Relaxed point defects in Zr2ON2 (C2/m)

Each is one defect in a periodic cell, named by the atoms that it adds and removes. Nearby atoms may have rearranged, and its site needn't be the most stable one. Unless it was free, the lattice is the bulk crystal's, which may come from another functional.

One O vacancy (N30O14Zr30, charge +1, atomic moments summing to 0.5 μB), loosely relaxed in r2SCAN:
74
Lattice="5.353 1.648 8.105 1.4864 6.592 -8.0986 -6.8394 8.24 -0.0064" pbc="T T T"
Zr -2.866 11.531 -7.033
Zr 0.793 8.239 -6.554
N -3.996 13.225 -5.776
N 0.505 6.584 -5.323
N 0.523 9.864 -5.312
O -1.949 8.234 -5.009
O -1.944 11.504 -5.009
Zr 2.504 6.589 -4.231
Zr -4.262 11.527 -4.243
Zr -1.072 6.589 -3.846
Zr -1.064 9.863 -3.849
Zr -1.047 13.117 -3.806
O 3.453 8.23 -3.108
O -3.401 9.89 -3.093
O -3.368 13.195 -3.113
N 0.996 3.334 -2.79
N 0.97 6.6 -2.766
N 0.998 9.878 -2.771
N -1.305 14.835 -2.402
N -1.307 4.943 -2.329
N -1.315 8.241 -2.316
N -1.288 11.528 -2.324
Zr -6.101 9.928 -1.585
Zr 0.695 4.958 -1.53
Zr 0.687 8.245 -1.533
Zr 0.732 11.518 -1.537
Zr -2.465 6.586 -1.064
Zr 4.323 8.24 -1.088
Zr -2.448 9.891 -1.055
Zr -2.473 13.19 -1.065
N 2.412 4.965 -0.267
N -4.436 6.536 -0.335
N 2.396 8.243 -0.266
N -4.426 9.946 -0.323
N 2.421 11.513 -0.259
O -0.006 3.289 -0.004
O -0.053 6.594 -0.008
O -6.697 8.233 0.023
O -0.07 9.884 -0.027
O -0.01 13.199 -0.01
N -2.409 4.931 0.276
N 4.453 6.617 0.266
N -2.489 8.236 0.31
N 4.452 9.859 0.281
N -2.411 11.555 0.277
Zr -4.532 8.24 0.917
Zr 2.486 3.303 1.079
Zr 2.483 6.599 1.083
Zr 2.495 9.883 1.095
Zr -0.756 8.233 1.548
Zr -0.729 4.941 1.567
Zr 6.147 6.578 1.551
Zr -0.72 11.532 1.558
N 1.359 1.599 2.331
N 1.288 4.956 2.33
N 1.278 8.241 2.325
N 1.293 11.523 2.325
N -1.036 6.594 2.78
N -1.039 9.881 2.774
N -0.969 13.191 2.778
O 3.4 3.325 3.102
O 3.405 6.597 3.084
Zr 1.06 6.602 3.844
Zr 1.065 9.882 3.846
Zr 1.081 3.307 3.863
Zr 4.286 4.97 4.244
Zr -2.525 9.943 4.291
O 1.954 4.943 5.019
O 1.958 8.238 5.001
N -0.502 6.568 5.315
N -0.499 9.903 5.314
N 4.064 3.298 5.781
Zr -0.779 8.224 6.516
Zr 2.895 4.937 7.035

One N vacancy (N29O15Zr30, charge +3), loosely relaxed in r2SCAN:
74
Lattice="5.353 1.648 8.105 1.4864 6.592 -8.0986 -6.8394 8.24 -0.0064" pbc="T T T"
Zr -2.955 11.495 -7.086
Zr 0.91 8.272 -6.585
N -4.086 13.191 -5.748
N 0.624 6.665 -5.309
N 0.579 9.906 -5.315
O -1.964 11.391 -5.07
O -1.894 8.188 -4.981
Zr -4.298 11.484 -4.276
Zr 2.588 6.604 -4.227
Zr -1.192 12.998 -4.032
Zr -0.957 6.593 -3.904
Zr -0.967 9.779 -3.84
O 3.596 8.219 -3.055
O -3.253 13.214 -3.098
O -3.861 9.758 -2.878
N 1.012 3.408 -2.787
N 0.996 9.773 -2.77
N 1.041 6.588 -2.732
N -1.338 4.969 -2.462
N -1.344 11.344 -2.37
N -1.308 8.175 -2.33
Zr -5.972 9.891 -1.653
Zr 0.822 11.504 -1.611
Zr 0.702 4.967 -1.49
Zr 0.713 8.21 -1.473
Zr -2.579 6.591 -1.17
Zr 4.335 8.412 -1.097
Zr -2.447 9.853 -1.051
Zr -2.517 13.045 -1.126
N -1.608 14.844 -0.549
N -4.522 6.576 -0.329
N -4.405 9.965 -0.25
N 2.489 5.055 -0.226
N 2.504 8.194 -0.179
N 2.399 11.428 -0.202
O -0.066 9.809 -0.037
O 0.152 3.396 0.065
O 0.094 6.591 0.076
O -6.562 8.409 0.105
O 0.266 13.021 0.121
N -2.43 4.965 0.198
N -2.485 8.174 0.264
N 4.513 9.937 0.317
N -2.382 11.545 0.296
Zr -4.476 8.268 1
Zr 2.483 3.346 1.074
Zr 2.262 6.612 1.229
Zr 2.566 9.858 1.192
Zr -0.744 4.926 1.509
Zr -0.788 8.239 1.507
Zr -0.598 11.519 1.461
Zr 6.041 6.607 1.616
N 1.42 1.695 2.397
N 1.273 5.061 2.449
N 1.23 8.181 2.39
N 1.329 11.438 2.421
O 3.883 6.632 2.623
N -1.093 6.567 2.725
N -1.032 9.897 2.718
N -0.87 13.119 2.757
O 3.402 3.467 3.09
O -3.397 8.237 3.326
Zr 1.04 3.353 3.861
Zr 0.874 9.845 3.906
Zr 0.721 6.648 3.982
Zr -2.641 10.062 4.058
Zr 4.442 5.02 4.229
O 1.721 8.207 5.044
O 1.417 5.082 5.252
N -0.87 9.765 5.335
N -0.944 6.706 5.366
N 4.038 3.484 5.746
Zr -0.953 8.243 6.78
Zr 2.829 4.965 7.002

One N vacancy (N29O15Zr30, charge -3), relaxed in r2SCAN:
74
Lattice="5.353 1.648 8.105 1.4864 6.592 -8.0986 -6.8394 8.24 -0.0064" pbc="T T T"
Zr -2.859 11.559 -7.016
Zr 0.757 8.237 -6.604
N -4.065 13.228 -5.795
N 0.463 6.605 -5.355
N 0.503 9.848 -5.352
O -2.014 8.225 -4.993
O -1.968 11.603 -5.017
Zr -4.287 11.611 -4.276
Zr 2.35 6.604 -4.183
Zr -1.069 6.563 -3.902
Zr -1.039 9.885 -3.887
Zr -0.998 13.161 -3.847
O 3.5 8.188 -3.193
O -3.313 9.897 -3.118
O -3.379 13.258 -3.111
N 1.031 3.268 -2.778
N 0.984 9.797 -2.759
N 0.903 6.654 -2.737
N -1.278 14.847 -2.373
N -1.326 4.84 -2.298
N -1.284 11.641 -2.293
Zr 0.705 4.984 -1.566
Zr 0.76 11.457 -1.599
Zr -6.091 9.898 -1.542
Zr 0.21 8.243 -1.426
Zr -2.478 6.46 -1.158
Zr -2.449 10.041 -1.15
Zr 4.218 8.238 -1.145
Zr -2.443 13.218 -1.097
N 2.28 8.242 -0.393
N 2.433 4.881 -0.331
N -4.373 6.636 -0.264
N -1.809 8.244 -0.254
N -4.369 9.858 -0.27
N 2.443 11.588 -0.307
O -0.049 3.208 -0.033
O -0.003 13.296 0.01
O 0.175 6.403 0.096
O -6.714 8.23 0.063
O 0.178 10.082 0.094
N 4.381 6.648 0.249
N -2.389 4.925 0.303
N 4.377 9.818 0.268
N -2.379 11.576 0.309
Zr 2.355 6.582 0.974
Zr 2.372 9.88 0.982
Zr 2.511 3.279 1.119
Zr -4.528 8.256 1.125
Zr -0.673 4.92 1.527
Zr 6.091 6.6 1.523
Zr -0.655 11.577 1.529
Zr -0.861 8.253 1.647
N 1.307 1.619 2.298
N 1.325 4.89 2.285
N 1.209 8.249 2.291
N 1.34 11.594 2.314
O -3.048 8.256 2.726
N -0.923 6.526 2.792
N -0.929 9.976 2.808
N -0.988 13.212 2.771
O 3.425 3.285 3.092
O 3.311 6.549 3.059
Zr 1.087 6.55 3.808
Zr 1.102 9.912 3.813
Zr 0.994 3.254 3.854
Zr 4.305 4.95 4.244
Zr -2.5 9.901 4.263
O 1.927 4.89 5.023
O 2.02 8.256 4.975
N -0.435 6.621 5.331
N -0.44 9.885 5.344
N 4.072 3.266 5.786
Zr -0.75 8.227 6.572
Zr 2.921 4.909 7.023

One N vacancy (N29O15Zr30, charge +1), relaxed in r2SCAN:
74
Lattice="5.353 1.648 8.105 1.4864 6.592 -8.0986 -6.8394 8.24 -0.0064" pbc="T T T"
Zr -2.885 11.541 -7.049
Zr 0.772 8.24 -6.544
N -4.062 13.182 -5.767
N 0.496 6.591 -5.312
N 0.488 9.884 -5.322
O -1.954 8.222 -5.017
O -1.955 11.538 -5.028
Zr -4.277 11.535 -4.263
Zr 2.514 6.6 -4.216
Zr -1.074 9.894 -3.856
Zr -1.075 13.197 -3.866
Zr -1.067 6.585 -3.849
O 3.437 8.235 -3.098
O -3.38 9.896 -3.102
O -3.394 13.214 -3.105
N 1.012 3.299 -2.765
N 0.967 6.601 -2.762
N 0.97 9.887 -2.778
N -1.301 4.923 -2.336
N -1.342 8.24 -2.29
N -1.302 11.557 -2.341
N -1.274 14.849 -2.341
Zr 0.706 4.933 -1.55
Zr 0.71 11.55 -1.571
Zr 0.666 8.253 -1.534
Zr -6.079 9.891 -1.542
Zr -2.414 6.551 -1.098
Zr 4.319 8.242 -1.105
Zr -2.413 9.93 -1.096
Zr -2.485 13.2 -1.09
N 2.4 4.98 -0.267
N -4.328 6.646 -0.267
N 2.377 8.238 -0.26
N -4.322 9.843 -0.26
N 2.39 11.5 -0.27
O 0.07 3.274 0.015
O -0.19 6.636 -0.036
O -0.179 9.84 -0.041
O 0.076 13.216 0.014
O -6.677 8.247 0.067
N -2.413 4.9 0.265
N 4.456 6.619 0.254
N 4.445 9.866 0.259
N -2.402 11.583 0.267
Zr 2.48 3.295 1.067
Zr 2.517 6.594 1.089
Zr -4.504 8.242 1.096
Zr 2.508 9.886 1.089
Zr -0.73 4.939 1.55
Zr 6.126 6.585 1.573
Zr -0.732 8.237 1.573
Zr -0.718 11.538 1.556
N 1.287 1.658 2.338
N 1.29 4.952 2.319
N 1.25 8.234 2.302
N 1.3 11.528 2.32
N -0.999 6.584 2.771
N -0.987 9.893 2.776
N -0.982 13.177 2.79
O -3.376 8.248 2.984
O 3.399 3.301 3.083
O 3.409 6.597 3.079
Zr 1.05 3.302 3.838
Zr 1.063 6.587 3.84
Zr 1.07 9.89 3.851
Zr -2.537 9.889 4.247
Zr 4.294 4.93 4.26
O 1.947 4.937 5.009
O 1.974 8.222 4.991
N -0.489 6.601 5.317
N -0.471 9.892 5.328
N 4.085 3.285 5.781
Zr -0.732 8.242 6.556
Zr 2.857 4.93 7.014

One N vacancy (N29O15Zr30, charge +2, atomic moments summing to 0.5 μB), relaxed in r2SCAN:
74
Lattice="5.353 1.648 8.105 1.4864 6.592 -8.0986 -6.8394 8.24 -0.0064" pbc="T T T"
Zr -2.887 11.541 -7.056
Zr 0.771 8.24 -6.548
N -4.069 13.189 -5.768
N 0.487 6.59 -5.319
N 0.485 9.887 -5.331
O -1.942 8.227 -4.996
O -1.948 11.546 -5.031
Zr -4.282 11.54 -4.267
Zr 2.503 6.6 -4.199
Zr -1.067 6.578 -3.872
Zr -1.076 9.904 -3.885
Zr -1.076 13.215 -3.879
O 3.418 8.235 -3.092
O -3.378 9.913 -3.104
O -3.401 13.221 -3.108
N 1.008 3.299 -2.765
N 0.943 6.596 -2.764
N 0.951 9.892 -2.787
N -1.317 4.916 -2.323
N -1.367 8.243 -2.253
N -1.319 11.562 -2.332
N -1.267 14.853 -2.345
Zr 0.706 4.92 -1.55
Zr 0.708 11.558 -1.574
Zr 0.662 8.255 -1.545
Zr -6.069 9.89 -1.537
Zr -2.388 6.507 -1.135
Zr 4.307 8.243 -1.115
Zr -2.385 9.977 -1.133
Zr -2.494 13.215 -1.098
N 2.391 4.988 -0.266
N -4.291 6.671 -0.263
N -4.283 9.82 -0.254
N 2.379 11.489 -0.271
N 2.357 8.239 -0.247
O 0.093 3.265 0.017
O -0.255 6.661 -0.045
O -0.242 9.814 -0.049
O 0.103 13.227 0.02
O -6.659 8.249 0.08
N 4.457 6.626 0.247
N -2.417 4.876 0.26
N 4.444 9.858 0.257
N -2.4 11.608 0.264
Zr 2.485 3.294 1.067
Zr 2.533 6.589 1.094
Zr -4.561 8.243 1.116
Zr 2.522 9.891 1.094
Zr -0.733 4.942 1.549
Zr 6.119 6.579 1.572
Zr -0.647 8.24 1.585
Zr -0.72 11.538 1.561
N 1.28 1.652 2.34
N 1.29 4.951 2.319
N 1.268 8.236 2.321
N 1.304 11.529 2.321
N -0.99 6.59 2.772
N -0.974 9.889 2.781
N -0.981 13.174 2.792
O -3.383 8.251 2.979
O 3.401 3.293 3.08
O 3.422 6.589 3.084
Zr 1.043 3.301 3.836
Zr 1.068 6.572 3.852
Zr 1.078 9.901 3.87
Zr -2.529 9.887 4.245
Zr 4.292 4.913 4.258
O 1.946 4.925 5.008
O 1.98 8.209 4.989
N -0.489 6.599 5.319
N -0.46 9.892 5.336
N 4.093 3.276 5.783
Zr -0.723 8.242 6.561
Zr 2.85 4.913 7.011

One Zr vacancy (N30O15Zr29, charge -4), loosely relaxed in r2SCAN:
74
Lattice="5.353 1.648 8.105 1.4864 6.592 -8.0986 -6.8394 8.24 -0.0064" pbc="T T T"
Zr -2.898 11.539 -7.042
Zr 0.814 8.183 -6.534
N -3.988 13.094 -5.909
N 0.17 6.593 -5.477
N 0.467 9.827 -5.327
O -2.074 8.28 -4.982
O -1.923 11.524 -5.01
Zr -4.237 11.7 -4.257
Zr -1.107 6.594 -3.848
Zr -1.077 9.881 -3.83
Zr -1.073 13.177 -3.821
O -3.433 9.931 -3.091
O 3.598 8.423 -2.994
O -3.238 13.007 -3.024
N 1.004 3.343 -2.808
N 0.795 6.617 -2.796
N 0.99 9.847 -2.788
N -1.345 4.906 -2.324
N -1.361 8.286 -2.306
N -1.243 11.474 -2.306
N -1.279 14.833 -2.336
Zr 0.69 5.012 -1.601
Zr 0.665 8.185 -1.556
Zr -6.055 9.945 -1.594
Zr 0.747 11.5 -1.579
Zr -2.494 6.606 -1.052
Zr 4.379 8.25 -1.055
Zr -2.487 9.879 -1.057
Zr -2.467 13.172 -1.077
N 2.396 4.967 -0.312
N -4.423 6.612 -0.302
N 2.404 8.235 -0.278
N -4.425 9.873 -0.291
N 2.422 11.521 -0.294
O -0.012 3.311 -0.032
O -0.035 6.602 0.01
O 6.834 8.224 0.023
O 0.003 9.909 0.036
O -0.006 13.159 -0.045
N -2.41 4.948 0.28
N 4.427 6.574 0.277
N -2.432 8.241 0.287
N 4.422 9.901 0.285
N -2.416 11.537 0.281
Zr 2.471 6.584 1.05
Zr 2.446 3.3 1.059
Zr 2.447 9.887 1.054
Zr -4.419 8.245 1.262
Zr -0.699 11.581 1.548
Zr -0.707 4.88 1.56
Zr 6.159 6.647 1.579
Zr -0.861 8.237 1.667
N 1.364 1.742 2.203
N 1.3 4.905 2.295
N 1.231 8.238 2.326
N 1.304 11.58 2.297
N -0.953 6.502 2.811
N -0.952 9.972 2.813
N -1.019 13.234 2.763
O -3.07 8.242 2.944
O 3.423 3.306 3.101
O 3.285 6.55 3.118
Zr 1.072 6.553 3.818
Zr 1.071 9.932 3.826
Zr 1.112 3.131 3.872
Zr 4.278 4.945 4.258
Zr -2.552 9.897 4.291
O 1.938 4.902 5.012
O 1.939 8.242 5.011
N -0.493 6.591 5.326
N -0.497 9.89 5.33
N 4.127 3.351 5.809
Zr -0.743 8.24 6.552
Zr 2.902 4.943 7.029

One Zr vacancy (N30O15Zr29, charge -3, atomic moments summing to 0.7 μB), loosely relaxed in r2SCAN:
74
Lattice="5.353 1.648 8.105 1.4864 6.592 -8.0986 -6.8394 8.24 -0.0064" pbc="T T T"
O 1.485 6.58 -8.074
Zr -2.893 11.53 -7.038
Zr 0.853 8.242 -6.554
N -3.995 13.09 -5.91
N 0.218 6.601 -5.407
N 0.481 9.839 -5.323
O -2.064 8.266 -4.985
O -1.93 11.52 -5.008
Zr -4.231 11.687 -4.247
Zr -1.178 6.597 -3.806
Zr -1.083 9.886 -3.836
Zr -1.077 13.18 -3.822
O -3.435 9.927 -3.094
O 3.586 8.421 -2.996
O -3.252 13.008 -3.022
N 0.771 6.614 -2.883
N 0.991 3.34 -2.81
N 0.987 9.852 -2.793
N -1.349 4.905 -2.306
N -1.362 8.286 -2.3
N -1.248 11.478 -2.308
N -1.286 14.832 -2.326
Zr 0.704 5.002 -1.628
Zr 0.677 8.202 -1.588
Zr -6.057 9.932 -1.594
Zr 0.739 11.504 -1.575
Zr 4.376 8.248 -1.053
Zr -2.489 9.884 -1.061
Zr -2.461 13.179 -1.079
Zr -2.495 6.601 -1.032
N 2.396 4.969 -0.324
N -4.424 6.609 -0.294
N 2.396 8.23 -0.292
N -4.424 9.876 -0.29
N 2.426 11.517 -0.298
O -0.018 3.311 -0.038
O -0.024 6.594 -0.019
O 0.014 9.903 0.025
O -0.013 13.164 -0.04
N -2.409 4.942 0.291
N 4.43 6.587 0.309
N -2.432 8.246 0.286
N 4.426 9.878 0.319
N -2.414 11.543 0.28
Zr 2.454 6.583 1.047
Zr 2.455 3.306 1.057
Zr 2.431 9.884 1.05
Zr -4.409 8.246 1.244
Zr -0.698 4.899 1.556
Zr 6.19 6.599 1.566
Zr -0.702 11.569 1.55
Zr -0.857 8.239 1.662
N 1.363 1.748 2.2
N 1.312 4.915 2.291
N 1.232 8.237 2.325
N 1.306 11.57 2.295
N -0.954 6.507 2.81
N -0.956 9.965 2.813
N -1.009 13.228 2.769
O -3.084 8.238 2.946
O 3.426 3.307 3.102
O 3.3 6.569 3.117
Zr 1.066 6.555 3.822
Zr 1.063 9.929 3.825
Zr 1.123 3.147 3.876
Zr 4.27 4.942 4.261
Zr -2.558 9.891 4.29
O 1.948 4.905 5.006
O 1.931 8.24 5.019
N -0.498 6.591 5.326
N -0.502 9.888 5.327
N 4.119 3.347 5.816
Zr -0.743 8.241 6.552
Zr 2.91 4.934 7.041

One interstitial O atom (N30O16Zr30, charge -2), loosely relaxed in r2SCAN:
76
Lattice="5.353 1.648 8.105 1.4864 6.592 -8.0986 -6.8394 8.24 -0.0064" pbc="T T T"
Zr -2.703 11.616 -6.984
Zr 0.77 8.274 -6.591
N -4.07 13.186 -5.792
N 0.496 6.609 -5.345
N 0.458 9.914 -5.345
O -1.985 8.251 -5.027
O -2.086 11.369 -4.872
Zr 2.538 6.619 -4.258
Zr -4.316 11.52 -4.294
Zr -1.139 13.178 -4.038
Zr -1.047 6.604 -3.872
Zr -1.045 9.855 -3.827
O -3.418 13.177 -3.127
O 3.391 8.29 -3.028
O -3.521 9.851 -3.045
N 0.978 3.302 -2.786
N 0.988 6.594 -2.769
N 1.001 9.917 -2.777
N -1.29 4.952 -2.402
N -1.258 8.242 -2.373
N -1.308 11.54 -2.347
N -1.32 14.824 -2.329
Zr 0.746 8.272 -1.563
Zr -6.079 9.868 -1.573
Zr 0.694 4.93 -1.547
Zr 0.687 11.577 -1.53
Zr -2.435 6.602 -1.109
Zr -2.545 9.934 -1.132
Zr -2.433 13.193 -1.115
Zr 4.391 8.227 -1.031
N 2.414 4.947 -0.321
N -4.402 6.603 -0.298
N 2.408 8.232 -0.272
N 2.398 11.595 -0.251
N -4.451 9.822 -0.237
O 6.695 8.238 -0.053
O -0.142 13.199 -0.073
O 0.105 3.242 0.011
O -0.01 6.583 0.038
N -2.3 4.846 0.114
N -2.306 8.342 0.123
O 0.111 9.914 0.055
N 4.397 6.58 0.293
N 4.392 9.901 0.278
N -2.446 11.527 0.253
Zr 2.414 3.292 1.038
Zr 2.436 6.578 1.051
Zr -4.187 8.159 1.132
Zr 2.398 9.905 1.051
Zr 6.105 6.596 1.541
Zr -0.761 11.491 1.533
Zr -0.792 5.048 1.605
Zr -0.782 8.147 1.598
O -2.736 6.584 1.854
N 1.263 1.668 2.346
N 1.286 4.923 2.277
N 1.279 8.262 2.31
N 1.24 11.518 2.334
N -1.054 9.848 2.757
N -1.005 13.177 2.753
N -0.717 6.587 3.011
O 3.385 3.298 3.079
O 3.39 6.597 3.057
O -3.574 8.385 3.235
Zr 1.054 3.305 3.813
Zr 1.036 9.88 3.817
Zr 1.173 6.604 3.906
Zr 4.296 4.94 4.248
Zr -2.568 9.91 4.297
O 1.997 4.91 4.971
O 2.005 8.285 5.012
N -0.517 9.861 5.304
N -0.38 6.6 5.422
N 4.083 3.298 5.776
Zr -0.803 8.218 6.555
Zr 2.823 4.89 6.984

One interstitial O atom (N30O16Zr30, charge -1, atomic moments summing to 0.8 μB), loosely relaxed in r2SCAN:
76
Lattice="5.353 1.648 8.105 1.4864 6.592 -8.0986 -6.8394 8.24 -0.0064" pbc="T T T"
Zr -2.717 11.595 -7.019
Zr 0.77 8.279 -6.592
N -4.046 13.183 -5.809
N 0.508 6.604 -5.35
N 0.452 9.911 -5.336
O -1.993 8.239 -5.033
O -2.093 11.367 -4.916
Zr 2.517 6.63 -4.266
Zr -4.328 11.512 -4.31
Zr -1.275 13.178 -4.041
Zr -1.033 6.607 -3.868
Zr -1.067 9.856 -3.824
O -3.506 9.857 -3.065
O -3.434 13.183 -3.136
O 3.414 8.285 -3.048
N 0.98 3.31 -2.788
N 0.98 6.603 -2.759
N 0.995 9.906 -2.774
N -1.294 4.949 -2.396
N -1.272 8.25 -2.366
N -1.312 11.549 -2.361
N -1.31 14.813 -2.35
Zr -6.083 9.878 -1.581
Zr 0.684 4.932 -1.535
Zr 0.713 8.271 -1.538
Zr 0.68 11.549 -1.541
Zr -2.403 6.601 -1.087
Zr -2.547 9.938 -1.131
Zr -2.44 13.195 -1.096
Zr 4.38 8.223 -1.037
N 2.406 4.951 -0.315
N -4.378 6.592 -0.314
N 2.4 8.231 -0.277
N 2.401 11.596 -0.278
N -4.455 9.825 -0.242
O 6.72 8.213 -0.064
O -0.129 13.202 -0.093
O 0.095 3.23 0.007
O 0.109 9.943 0.036
N -2.295 4.83 0.141
O -0.047 6.59 0.062
N -2.306 8.36 0.143
N -2.452 11.532 0.25
N 4.398 6.583 0.29
N 4.391 9.89 0.274
Zr 2.406 3.297 1.039
Zr 2.428 6.582 1.042
Zr 2.395 9.902 1.038
Zr -4.207 8.173 1.106
Zr 6.121 6.595 1.524
Zr -0.757 11.485 1.522
Zr -0.836 5.054 1.672
Zr -0.835 8.129 1.663
O -2.578 6.595 1.86
N 1.257 1.684 2.339
N 1.255 4.954 2.291
N 1.252 8.229 2.314
N 1.243 11.504 2.316
N -0.99 13.174 2.742
N -1.052 9.849 2.761
O 3.379 3.31 3.07
O 3.412 6.596 3.052
O -3.588 8.392 3.195
N -0.778 6.583 3.259
Zr 1.056 3.308 3.818
Zr 1.047 9.873 3.813
Zr 1.275 6.605 3.908
Zr 4.314 4.936 4.242
Zr -2.583 9.913 4.293
O 2.027 4.9 4.968
O 2.038 8.288 5.008
N -0.511 9.863 5.298
N -0.317 6.599 5.374
N 4.087 3.292 5.774
Zr -0.802 8.25 6.546
Zr 2.847 4.886 6.986

One interstitial N atom (N31O15Zr30, charge +3), loosely relaxed in r2SCAN:
76
Lattice="5.353 1.648 8.105 1.4864 6.592 -8.0986 -6.8394 8.24 -0.0064" pbc="T T T"
O -5.341 14.785 -8.072
Zr -2.83 11.516 -6.97
Zr 0.965 8.303 -6.707
N -3.996 13.197 -5.724
N 0.551 9.763 -5.323
N 0.303 6.615 -5.221
O -1.727 11.483 -5.074
O -2.088 8.291 -4.957
Zr -4.362 11.588 -4.251
N 1.161 6.597 -4.231
Zr 3.306 6.586 -4.005
Zr -0.987 9.832 -3.859
Zr -1.479 6.599 -3.812
Zr -0.941 13.076 -3.791
N 0.759 6.617 -2.988
O 3.547 8.35 -3.011
O -3.297 13.049 -3.042
O -3.766 9.931 -2.921
N 0.931 3.468 -2.795
N 1.002 9.815 -2.758
N -1.376 14.816 -2.381
N -1.392 4.963 -2.305
N -1.392 8.274 -2.316
N -1.26 11.44 -2.331
Zr -5.908 9.932 -1.711
Zr 0.754 11.479 -1.547
Zr 0.576 4.897 -1.408
Zr 0.615 8.3 -1.438
Zr -2.53 9.886 -1.09
Zr -2.506 6.592 -0.997
Zr 4.432 8.26 -0.98
Zr -2.424 13.181 -1.002
N 2.409 4.958 -0.312
N -4.458 6.557 -0.258
N 2.421 8.233 -0.319
N -4.48 9.917 -0.209
N 2.4 11.533 -0.229
O 0.004 3.326 -0.003
O -0.032 6.623 -0.043
O 0.047 9.829 -0.007
O -0.096 13.235 0.008
N -2.391 4.926 0.279
N -2.441 8.257 0.289
N -2.396 11.52 0.273
N 4.428 6.608 0.353
N 4.449 9.886 0.356
Zr 2.515 3.327 1.108
Zr 2.433 6.597 1.052
Zr -4.405 8.236 1.072
Zr 2.454 9.871 1.076
Zr -0.628 14.78 1.491
Zr -0.771 8.252 1.602
Zr -0.713 11.57 1.559
Zr -0.815 4.912 1.663
N 1.25 4.913 2.317
N 1.275 8.242 2.313
N 1.371 1.59 2.391
N 1.288 11.605 2.36
N -0.935 6.594 2.821
N -0.96 9.938 2.779
N -1.009 13.225 2.768
O -3.266 8.222 3.039
O 3.421 3.325 3.107
O 3.284 6.579 3.116
Zr 1.084 3.252 3.844
Zr 1.036 6.552 3.835
Zr 1.011 9.919 3.824
Zr 4.254 4.977 4.275
Zr -2.444 9.976 4.303
O 1.934 4.906 5.039
O 1.861 8.244 5.033
N -0.527 9.825 5.313
N -0.504 6.552 5.363
N 4.178 3.338 5.804
Zr -0.773 8.216 6.566
Zr 2.858 4.931 7.038

One interstitial N atom (N31O15Zr30, charge -3), loosely relaxed in r2SCAN:
76
Lattice="5.353 1.648 8.105 1.4864 6.592 -8.0986 -6.8394 8.24 -0.0064" pbc="T T T"
Zr -2.662 11.642 -6.982
Zr 0.762 8.282 -6.588
N -4.068 13.184 -5.804
N 0.492 6.608 -5.346
N 0.445 9.922 -5.348
O -1.987 8.258 -5.028
O -2.118 11.376 -4.87
Zr 2.529 6.622 -4.263
Zr -4.326 11.511 -4.309
Zr -1.126 13.174 -4.106
Zr -1.049 6.611 -3.854
Zr -1.046 9.865 -3.824
O -3.529 9.848 -3.062
O -3.47 13.174 -3.109
O 3.38 8.295 -3.024
N 0.971 3.287 -2.793
N 0.979 6.606 -2.769
N 1.004 9.932 -2.774
N -1.279 4.948 -2.41
N -1.247 8.259 -2.38
N -1.313 11.54 -2.353
N -1.329 14.834 -2.324
Zr 0.709 4.925 -1.565
Zr 0.748 8.288 -1.565
Zr -6.088 9.86 -1.565
Zr 0.675 11.588 -1.511
Zr -2.571 9.961 -1.156
Zr -2.433 13.201 -1.136
Zr -2.403 6.609 -1.043
Zr 4.387 8.221 -1.021
N 2.408 4.953 -0.323
N -4.401 6.616 -0.301
N 2.399 8.228 -0.264
N -4.462 9.823 -0.238
N 2.395 11.597 -0.241
O 6.669 8.241 -0.059
O -0.165 13.208 -0.09
O 0.11 3.228 0.001
O -0.022 6.587 0.022
N -2.284 4.802 0.083
N -2.283 8.403 0.086
O 0.132 9.936 0.06
N -2.453 11.539 0.244
N 4.39 6.577 0.299
N 4.382 9.893 0.284
Zr 2.404 3.296 1.031
Zr 2.43 6.573 1.063
Zr -4.14 8.149 1.143
Zr 2.38 9.905 1.055
Zr 6.103 6.594 1.538
Zr -0.784 11.456 1.541
Zr -0.818 5.08 1.599
Zr -0.819 8.088 1.599
N -2.586 6.606 1.782
N 1.252 1.682 2.349
N 1.3 4.919 2.276
N 1.286 8.249 2.329
N 1.216 11.497 2.341
N -1.006 13.171 2.744
N -1.082 9.818 2.758
O 3.395 3.291 3.07
N -0.66 6.565 3.083
O 3.406 6.594 3.057
O -3.622 8.372 3.262
Zr 1.038 3.317 3.799
Zr 1.025 9.862 3.813
Zr 1.212 6.612 3.939
Zr 4.302 4.935 4.247
Zr -2.58 9.903 4.31
O 2.018 4.895 4.959
O 2.033 8.3 5.033
N -0.521 9.858 5.305
N -0.32 6.604 5.473
N 4.076 3.288 5.777
Zr -0.805 8.217 6.564
Zr 2.805 4.867 6.975
